Relaxed structures from a DFT study of the step SiH2Cl2(g) → SiH2Cl* + Cl* (at the two atoms of one dimer (bare Si and bare C)) on otherwise H-covered Si(001)-2×1

They can include metastable forms, forms that only their symmetry keeps from distorting, and reference structures, such as a clean host or a free molecule. Many lattices were held, and may come from another functional. Learned potentials proposed many of the starting structures, and made any amorphous part.

A slab (1 C, 2 Cl, 48 H and 112 Si atoms), relaxed in r2SCAN+rVV10 with the first 64 atoms held:
163
Lattice="15.3748 0 0 0 15.3748 0 0 0 22" pbc="T T F"
H 1.922 0.789 4.75
H 5.766 0.789 4.75
H 9.609 0.789 4.75
H 13.453 0.789 4.75
H 1.922 3.055 4.75
H 5.766 3.055 4.75
H 9.609 3.055 4.75
H 13.453 3.055 4.75
H 1.922 4.633 4.75
H 5.766 4.633 4.75
H 9.609 4.633 4.75
H 13.453 4.633 4.75
H 1.922 6.899 4.75
H 5.766 6.899 4.75
H 9.609 6.899 4.75
H 13.453 6.899 4.75
H 1.922 8.476 4.75
H 5.766 8.476 4.75
H 9.609 8.476 4.75
H 13.453 8.476 4.75
H 1.922 10.742 4.75
H 5.766 10.742 4.75
H 9.609 10.742 4.75
H 13.453 10.742 4.75
H 1.922 12.32 4.75
H 5.766 12.32 4.75
H 9.609 12.32 4.75
H 13.453 12.32 4.75
H 1.922 14.586 4.75
H 5.766 14.586 4.75
H 9.609 14.586 4.75
H 13.453 14.586 4.75
Si 1.922 1.922 5.718
Si 5.766 1.922 5.718
Si 9.609 1.922 5.718
Si 13.453 1.922 5.718
Si 1.922 5.766 5.718
Si 5.766 5.766 5.718
Si 9.609 5.766 5.718
Si 13.453 5.766 5.718
Si 1.922 9.609 5.718
Si 5.766 9.609 5.718
Si 9.609 9.609 5.718
Si 13.453 9.609 5.718
Si 1.922 13.453 5.718
Si 5.766 13.453 5.718
Si 9.609 13.453 5.718
Si 13.453 13.453 5.718
Si 0 1.922 7.077
Si 3.844 1.922 7.077
Si 7.687 1.922 7.077
Si 11.531 1.922 7.077
Si 0 5.766 7.077
Si 3.844 5.766 7.077
Si 7.687 5.766 7.077
Si 11.531 5.766 7.077
Si 0 9.609 7.077
Si 3.844 9.609 7.077
Si 7.687 9.609 7.077
Si 11.531 9.609 7.077
Si 0 13.453 7.077
Si 3.844 13.453 7.077
Si 7.687 13.453 7.077
Si 11.531 13.453 7.077
Si 3.88 0 8.437
Si 7.662 0 8.443
Si 11.565 0 8.438
Si 15.341 0 8.437
Si 3.881 3.848 8.442
Si 7.65 3.842 8.432
Si 11.577 3.841 8.426
Si 15.333 3.851 8.446
Si 3.869 7.687 8.433
Si 7.628 7.687 8.407
Si 11.57 7.687 8.419
Si 15.35 7.687 8.424
Si 3.881 11.527 8.442
Si 7.65 11.533 8.432
Si 11.577 11.534 8.426
Si 15.333 11.524 8.446
Si 9.587 7.688 9.637
Si 1.923 0 9.709
Si 9.618 0 9.725
Si 1.92 3.848 9.712
Si 9.62 3.814 9.676
Si 1.919 7.687 9.711
Si 1.92 11.527 9.712
Si 9.619 11.561 9.676
Si 5.771 0 9.883
Si 13.45 0 9.883
Si 5.775 3.855 9.894
Si 13.438 3.866 9.903
Si 5.759 7.687 9.869
Si 13.465 7.687 9.852
Si 5.775 11.52 9.894
Si 13.438 11.508 9.903
Si 9.594 5.76 10.922
Si 9.592 9.615 10.923
Si 1.923 1.923 11.023
Si 9.619 1.928 11.036
Si 1.916 5.769 11.03
Si 1.915 9.606 11.03
Si 9.619 13.447 11.036
Si 1.923 13.452 11.023
Si 5.772 1.926 11.287
Si 13.451 1.93 11.283
Si 5.784 5.793 11.295
Si 13.414 5.817 11.303
Si 5.784 9.582 11.296
Si 13.413 9.558 11.302
Si 5.772 13.449 11.287
Si 13.451 13.444 11.283
Si 0.111 1.925 12.516
Si 3.734 1.924 12.519
Si 7.807 1.935 12.529
Si 11.428 1.981 12.534
Si 0.095 5.778 12.525
Si 3.737 5.772 12.521
Si 7.865 5.786 12.484
Si 11.311 5.995 12.471
Si 11.31 9.38 12.469
Si 0.094 9.596 12.524
Si 3.737 9.603 12.521
Si 7.864 9.588 12.487
Si 0.111 13.45 12.516
Si 7.807 13.44 12.529
Si 11.429 13.394 12.534
Si 3.734 13.45 12.519
C 10.811 7.688 13.392
Si 8.83 7.686 13.557
Si 0.717 0 13.733
Si 3.125 0 13.734
Si 8.418 0 13.735
Si 10.827 0 13.736
Si 0.711 3.85 13.733
Si 3.122 3.848 13.734
Si 8.424 3.875 13.727
Si 10.822 3.986 13.712
Si 3.13 7.687 13.746
Si 10.823 11.388 13.712
Si 0.711 11.524 13.733
Si 3.121 11.526 13.734
Si 8.424 11.5 13.729
Si 0.727 7.687 13.751
H 12.925 8.867 14.689
H 12.863 6.468 14.761
Si 12.024 7.693 14.839
H 0.182 -0.001 15.126
H 3.657 0 15.129
H 7.891 0 15.132
H 11.346 0 15.135
H 0.18 3.843 15.128
H 3.651 3.847 15.13
H 7.878 3.913 15.115
H 11.357 3.984 15.107
H 0.202 7.687 15.148
H 3.668 7.688 15.137
H 11.359 11.389 15.106
H 0.18 11.531 15.128
H 3.651 11.528 15.13
H 7.879 11.462 15.116
Cl 8.211 7.678 15.538
Cl 11.32 7.776 16.757

A slab (1 C, 2 Cl, 48 H and 112 Si atoms), relaxed in rev-vdW-DF2 with the first 64 atoms held:
163
Lattice="15.3748 0 0 0 15.3748 0 0 0 22" pbc="T T F"
H 1.922 0.789 4.75
H 5.766 0.789 4.75
H 9.609 0.789 4.75
H 13.453 0.789 4.75
H 1.922 3.055 4.75
H 5.766 3.055 4.75
H 9.609 3.055 4.75
H 13.453 3.055 4.75
H 1.922 4.633 4.75
H 5.766 4.633 4.75
H 9.609 4.633 4.75
H 13.453 4.633 4.75
H 1.922 6.899 4.75
H 5.766 6.899 4.75
H 9.609 6.899 4.75
H 13.453 6.899 4.75
H 1.922 8.476 4.75
H 5.766 8.476 4.75
H 9.609 8.476 4.75
H 13.453 8.476 4.75
H 1.922 10.742 4.75
H 5.766 10.742 4.75
H 9.609 10.742 4.75
H 13.453 10.742 4.75
H 1.922 12.32 4.75
H 5.766 12.32 4.75
H 9.609 12.32 4.75
H 13.453 12.32 4.75
H 1.922 14.586 4.75
H 5.766 14.586 4.75
H 9.609 14.586 4.75
H 13.453 14.586 4.75
Si 1.922 1.922 5.718
Si 5.766 1.922 5.718
Si 9.609 1.922 5.718
Si 13.453 1.922 5.718
Si 1.922 5.766 5.718
Si 5.766 5.766 5.718
Si 9.609 5.766 5.718
Si 13.453 5.766 5.718
Si 1.922 9.609 5.718
Si 5.766 9.609 5.718
Si 9.609 9.609 5.718
Si 13.453 9.609 5.718
Si 1.922 13.453 5.718
Si 5.766 13.453 5.718
Si 9.609 13.453 5.718
Si 13.453 13.453 5.718
Si 0 1.922 7.077
Si 3.844 1.922 7.077
Si 7.687 1.922 7.077
Si 11.531 1.922 7.077
Si 0 5.766 7.077
Si 3.844 5.766 7.077
Si 7.687 5.766 7.077
Si 11.531 5.766 7.077
Si 0 9.609 7.077
Si 3.844 9.609 7.077
Si 7.687 9.609 7.077
Si 11.531 9.609 7.077
Si 0 13.453 7.077
Si 3.844 13.453 7.077
Si 7.687 13.453 7.077
Si 11.531 13.453 7.077
Si 3.881 0 8.447
Si 11.565 0 8.448
Si 15.34 0 8.447
Si 7.649 3.842 8.442
Si 11.578 3.841 8.437
Si 3.869 7.687 8.444
Si 7.626 7.687 8.418
Si 11.57 7.687 8.432
Si 15.35 7.687 8.435
Si 7.649 11.533 8.442
Si 11.578 11.534 8.437
Si 7.664 0 8.454
Si 3.881 3.848 8.453
Si 15.333 3.851 8.457
Si 3.881 11.527 8.453
Si 15.333 11.524 8.456
Si 1.923 0 9.728
Si 9.619 0 9.749
Si 1.92 3.848 9.732
Si 9.62 3.811 9.696
Si 1.919 7.687 9.733
Si 9.586 7.688 9.658
Si 1.92 11.526 9.732
Si 9.619 11.564 9.696
Si 5.772 0 9.901
Si 13.449 0 9.901
Si 5.775 3.855 9.913
Si 13.438 3.867 9.923
Si 5.758 7.687 9.887
Si 13.465 7.687 9.872
Si 5.775 11.52 9.913
Si 13.438 11.508 9.922
Si 9.592 5.758 10.952
Si 9.589 9.617 10.952
Si 1.923 1.923 11.053
Si 9.619 1.928 11.07
Si 1.915 5.768 11.062
Si 1.915 9.606 11.062
Si 9.619 13.447 11.071
Si 1.923 13.452 11.053
Si 5.773 1.925 11.314
Si 13.451 1.93 11.309
Si 5.783 5.793 11.321
Si 13.413 5.817 11.331
Si 5.783 9.582 11.322
Si 13.413 9.558 11.331
Si 5.773 13.449 11.314
Si 13.45 13.444 11.309
Si 7.861 5.783 12.524
Si 11.312 5.994 12.509
Si 11.31 9.382 12.506
Si 7.86 9.59 12.527
Si 0.108 1.925 12.554
Si 3.736 1.924 12.557
Si 7.803 1.934 12.57
Si 11.432 1.982 12.575
Si 0.092 5.778 12.565
Si 3.74 5.771 12.56
Si 0.091 9.596 12.565
Si 3.739 9.603 12.56
Si 0.108 13.45 12.554
Si 7.803 13.44 12.571
Si 11.432 13.393 12.575
Si 3.736 13.45 12.557
C 10.815 7.689 13.434
Si 8.828 7.686 13.599
Si 0.712 0 13.784
Si 3.129 0 13.785
Si 8.414 0 13.789
Si 10.833 0 13.789
Si 0.706 3.85 13.786
Si 3.126 3.848 13.786
Si 8.418 3.873 13.781
Si 10.826 3.987 13.764
Si 0.728 7.687 13.803
Si 3.139 7.687 13.798
Si 10.827 11.387 13.765
Si 0.706 11.525 13.786
Si 3.126 11.527 13.786
Si 8.419 11.501 13.783
H 12.954 8.87 14.715
H 12.87 6.449 14.814
Si 12.039 7.694 14.884
H 0.166 -0.001 15.186
H 3.673 0 15.188
H 7.875 0 15.195
H 11.364 0.001 15.198
H 0.164 3.842 15.19
H 3.668 3.846 15.191
H 7.861 3.913 15.178
H 11.372 3.984 15.168
H 0.195 7.686 15.21
H 3.689 7.688 15.199
H 11.376 11.388 15.168
H 0.164 11.531 15.19
H 3.667 11.529 15.191
H 7.862 11.462 15.18
Cl 8.194 7.674 15.596
Cl 11.331 7.806 16.817

A slab (1 C, 2 Cl, 48 H and 112 Si atoms), relaxed in PBEsol with the first 64 atoms held:
163
Lattice="15.3748 0 0 0 15.3748 0 0 0 22" pbc="T T F"
H 1.922 0.789 4.75
H 5.766 0.789 4.75
H 9.609 0.789 4.75
H 13.453 0.789 4.75
H 1.922 3.055 4.75
H 5.766 3.055 4.75
H 9.609 3.055 4.75
H 13.453 3.055 4.75
H 1.922 4.633 4.75
H 5.766 4.633 4.75
H 9.609 4.633 4.75
H 13.453 4.633 4.75
H 1.922 6.899 4.75
H 5.766 6.899 4.75
H 9.609 6.899 4.75
H 13.453 6.899 4.75
H 1.922 8.476 4.75
H 5.766 8.476 4.75
H 9.609 8.476 4.75
H 13.453 8.476 4.75
H 1.922 10.742 4.75
H 5.766 10.742 4.75
H 9.609 10.742 4.75
H 13.453 10.742 4.75
H 1.922 12.32 4.75
H 5.766 12.32 4.75
H 9.609 12.32 4.75
H 13.453 12.32 4.75
H 1.922 14.586 4.75
H 5.766 14.586 4.75
H 9.609 14.586 4.75
H 13.453 14.586 4.75
Si 1.922 1.922 5.718
Si 5.766 1.922 5.718
Si 9.609 1.922 5.718
Si 13.453 1.922 5.718
Si 1.922 5.766 5.718
Si 5.766 5.766 5.718
Si 9.609 5.766 5.718
Si 13.453 5.766 5.718
Si 1.922 9.609 5.718
Si 5.766 9.609 5.718
Si 9.609 9.609 5.718
Si 13.453 9.609 5.718
Si 1.922 13.453 5.718
Si 5.766 13.453 5.718
Si 9.609 13.453 5.718
Si 13.453 13.453 5.718
Si 0 1.922 7.077
Si 3.844 1.922 7.077
Si 7.687 1.922 7.077
Si 11.531 1.922 7.077
Si 0 5.766 7.077
Si 3.844 5.766 7.077
Si 7.687 5.766 7.077
Si 11.531 5.766 7.077
Si 0 9.609 7.077
Si 3.844 9.609 7.077
Si 7.687 9.609 7.077
Si 11.531 9.609 7.077
Si 0 13.453 7.077
Si 3.844 13.453 7.077
Si 7.687 13.453 7.077
Si 11.531 13.453 7.077
Si 3.882 0 8.436
Si 7.66 0 8.442
Si 11.567 0 8.436
Si 15.339 0 8.437
Si 3.883 3.848 8.442
Si 7.647 3.843 8.431
Si 11.581 3.841 8.425
Si 15.33 3.851 8.446
Si 3.871 7.687 8.433
Si 7.624 7.687 8.407
Si 11.572 7.687 8.419
Si 15.349 7.687 8.423
Si 3.883 11.527 8.442
Si 7.647 11.532 8.431
Si 11.581 11.534 8.426
Si 15.33 11.524 8.446
Si 9.587 7.688 9.634
Si 1.923 0 9.707
Si 9.618 0 9.722
Si 1.92 3.848 9.71
Si 9.62 3.811 9.671
Si 1.919 7.687 9.71
Si 1.92 11.527 9.71
Si 9.62 11.564 9.671
Si 5.77 0 9.883
Si 13.449 0 9.882
Si 5.774 3.856 9.895
Si 13.438 3.868 9.906
Si 5.758 7.687 9.87
Si 13.465 7.687 9.853
Si 5.774 11.519 9.896
Si 13.438 11.507 9.905
Si 9.593 5.759 10.919
Si 9.591 9.617 10.92
Si 1.923 1.923 11.022
Si 9.618 1.927 11.034
Si 1.914 5.769 11.03
Si 1.914 9.606 11.03
Si 9.618 13.448 11.035
Si 1.923 13.452 11.022
Si 5.771 1.925 11.284
Si 13.45 1.93 11.281
Si 5.784 5.793 11.295
Si 13.41 5.818 11.304
Si 5.784 9.581 11.296
Si 13.409 9.557 11.303
Si 5.771 13.449 11.285
Si 13.45 13.445 11.281
Si 0.109 1.924 12.512
Si 3.734 1.924 12.516
Si 7.804 1.934 12.524
Si 11.428 1.983 12.53
Si 0.091 5.778 12.521
Si 3.737 5.773 12.518
Si 7.864 5.786 12.483
Si 11.309 6.001 12.472
Si 11.308 9.374 12.47
Si 0.09 9.596 12.521
Si 3.736 9.602 12.518
Si 7.863 9.588 12.486
Si 3.734 13.45 12.516
Si 7.804 13.44 12.525
Si 11.428 13.392 12.53
Si 0.109 13.45 12.512
C 10.807 7.689 13.383
Si 8.837 7.686 13.551
Si 0.72 0 13.725
Si 3.12 0 13.727
Si 8.422 0 13.725
Si 10.823 0 13.724
Si 3.117 3.849 13.726
Si 0.714 3.85 13.725
Si 8.429 3.872 13.719
Si 10.821 3.988 13.702
Si 0.726 7.687 13.743
Si 3.122 7.687 13.74
Si 10.821 11.386 13.702
Si 0.714 11.524 13.725
Si 3.116 11.526 13.726
Si 8.429 11.503 13.721
H 12.944 8.874 14.641
H 12.86 6.441 14.735
Si 12.03 7.692 14.822
H 0.187 -0.001 15.134
H 3.652 0 15.136
H 7.897 0 15.137
H 11.34 0.001 15.139
H 0.186 3.842 15.135
H 3.645 3.847 15.137
H 7.885 3.911 15.122
H 11.353 3.98 15.112
H 3.661 7.688 15.146
H 11.355 11.392 15.112
H 0.185 11.532 15.135
H 3.644 11.528 15.137
H 7.886 11.464 15.124
H 0.197 7.686 15.154
Cl 8.238 7.679 15.544
Cl 11.351 7.796 16.756
